Relaxed structures: Im-3m K(110) on Fm-3m Cs2GeF6(110)

6 cells of K(110) on 2 of Cs2GeF6(110), with [1-1-1] along [001]; the film is strained by −3.8% and −3.8% in the plane and +1.9% along its normal. The learned potential PET-MAD placed the film on the substrate, for up to three pairs of terminations. DFT then relaxed up to 6 Å on each side of the interface, with the rest of the substrate held and the rest of the film rigid, and the same atoms of each slab alone.

The interface (Cs24F72Ge12K24), relaxed in r2SCAN+rVV10:
132
Lattice="0 8.8361 0 -12.4961 0 0 0 0 44.8" pbc="T T F"
F -10.695 4.42 6.556
F -8.051 4.424 6.557
F -4.447 4.42 6.556
F -1.803 4.424 6.557
Cs -12.493 2.293 7.779
Cs -6.245 2.293 7.779
F -9.372 2.612 7.809
F -3.124 2.612 7.809
Ge -9.373 4.421 7.761
Ge -3.125 4.421 7.761
F -9.375 6.228 7.813
F -3.127 6.228 7.813
Cs -12.494 6.547 7.79
Cs -6.246 6.547 7.79
F -10.645 4.418 9.077
F -8.101 4.419 9.078
F -4.397 4.418 9.077
F -1.853 4.419 9.078
F -11.231 0 9.616
F -7.515 0.001 9.614
F -4.983 0 9.616
F -1.267 0.001 9.614
Ge -6.247 0.002 10.907
Ge 0.001 0.002 10.907
F -6.249 1.806 10.899
F -0.001 1.806 10.899
Cs -9.371 2.222 10.906
Cs -3.123 2.222 10.906
Cs -9.371 6.615 10.908
Cs -3.123 6.615 10.908
F -6.249 7.032 10.894
F -0.001 7.032 10.894
F -11.214 0 12.184
F -7.53 0 12.184
F -4.966 0 12.184
F -1.282 0 12.184
F -10.654 4.418 12.744
F -8.09 4.418 12.744
F -4.406 4.418 12.744
F -1.842 4.418 12.744
Cs -6.248 2.209 14.026
Cs 0 2.209 14.026
F -9.372 2.605 14.026
F -3.124 2.605 14.026
Ge -9.372 4.418 14.026
Ge -3.124 4.418 14.026
F -9.372 6.231 14.026
F -3.124 6.231 14.026
Cs -6.248 6.627 14.026
Cs 0 6.627 14.026
F -10.654 4.418 15.307
F -8.09 4.418 15.307
F -4.406 4.418 15.307
F -1.842 4.418 15.307
F -11.214 0 15.868
F -7.53 0 15.868
F -4.966 0 15.868
F -1.282 0 15.868
Ge -6.248 0 17.15
Ge 0 0 17.15
F -6.248 1.813 17.15
F 0 1.813 17.15
Cs -9.372 2.209 17.15
Cs -3.124 2.209 17.15
Cs -9.372 6.627 17.15
Cs -3.124 6.627 17.15
F -6.248 7.023 17.15
F 0 7.023 17.15
F -11.214 0 18.431
F -7.53 0 18.431
F -4.966 0 18.431
F -1.282 0 18.431
F -10.654 4.418 18.992
F -8.09 4.418 18.992
F -4.406 4.418 18.992
F -1.842 4.418 18.992
Cs -6.234 2.181 20.323
Cs -0.012 2.183 20.321
F -9.371 2.605 20.269
F -3.124 2.607 20.278
Ge -9.372 4.419 20.262
Ge -3.124 4.418 20.267
F -9.372 6.233 20.267
F -3.123 6.229 20.276
Cs -6.234 6.655 20.322
Cs -0.012 6.656 20.322
F -8.093 4.42 21.55
F -10.649 4.419 21.551
F -4.402 4.419 21.555
F -1.844 4.419 21.554
F -11.263 0.009 22.274
F -1.324 0.007 22.345
F -7.471 8.835 22.277
F -4.914 0.002 22.35
Cs -9.363 2.171 23.298
Cs -9.372 6.672 23.293
Cs -3.122 2.252 23.419
Cs -3.116 6.59 23.416
Ge -0.017 0.008 23.61
F -12.49 1.821 23.628
F -6.25 1.809 23.636
F -12.485 7.031 23.625
F -6.243 7.019 23.625
Ge -6.222 8.832 23.614
F -11.174 0.01 24.858
F -1.274 0.002 24.938
F -7.562 8.824 24.861
F -4.966 8.832 24.944
K -11.863 2.145 26.509
K -6.853 2.082 26.524
K -11.87 6.745 26.519
K -6.86 6.684 26.501
K -3.113 0 27.068
K -3.112 4.42 27.773
K -9.364 4.42 30.041
K -9.362 0.001 30.246
K -0.974 1.738 30.729
K -5.255 7.104 30.727
K -5.354 2.601 30.787
K -0.875 6.243 30.786
K -3.115 0.001 34.392
K -7.28 1.473 34.392
K -11.445 2.946 34.392
K -3.115 4.419 34.392
K -7.28 5.891 34.392
K -11.445 7.364 34.392
K -9.362 -0.001 38.206
K -1.031 1.472 38.206
K -5.196 2.945 38.206
K -9.362 4.418 38.206
K -1.031 5.89 38.206
K -5.196 7.363 38.206

The strained slab of Im-3m K(110) alone (K24), relaxed in r2SCAN+rVV10:
24
Lattice="0 8.8361 0 -12.4961 0 0 0 0 25.6" pbc="T T F"
K -7.065 1.242 7.106
K -11.228 2.687 7.136
K -2.904 4.169 7.095
K -7.075 5.659 7.102
K -11.239 7.107 7.102
K -2.901 8.601 7.125
K -9.358 0.016 10.913
K -1.022 1.475 10.934
K -5.192 2.957 10.921
K -9.368 4.439 10.921
K -1.039 5.894 10.922
K -5.199 7.385 10.92
K -7.285 1.47 14.69
K -11.45 2.943 14.69
K -3.119 4.416 14.69
K -7.285 5.888 14.69
K -11.45 7.361 14.69
K -3.119 8.834 14.69
K -1.035 1.469 18.505
K -5.2 2.942 18.505
K -9.366 4.415 18.505
K -1.035 5.887 18.505
K -5.2 7.36 18.505
K -9.366 8.832 18.505
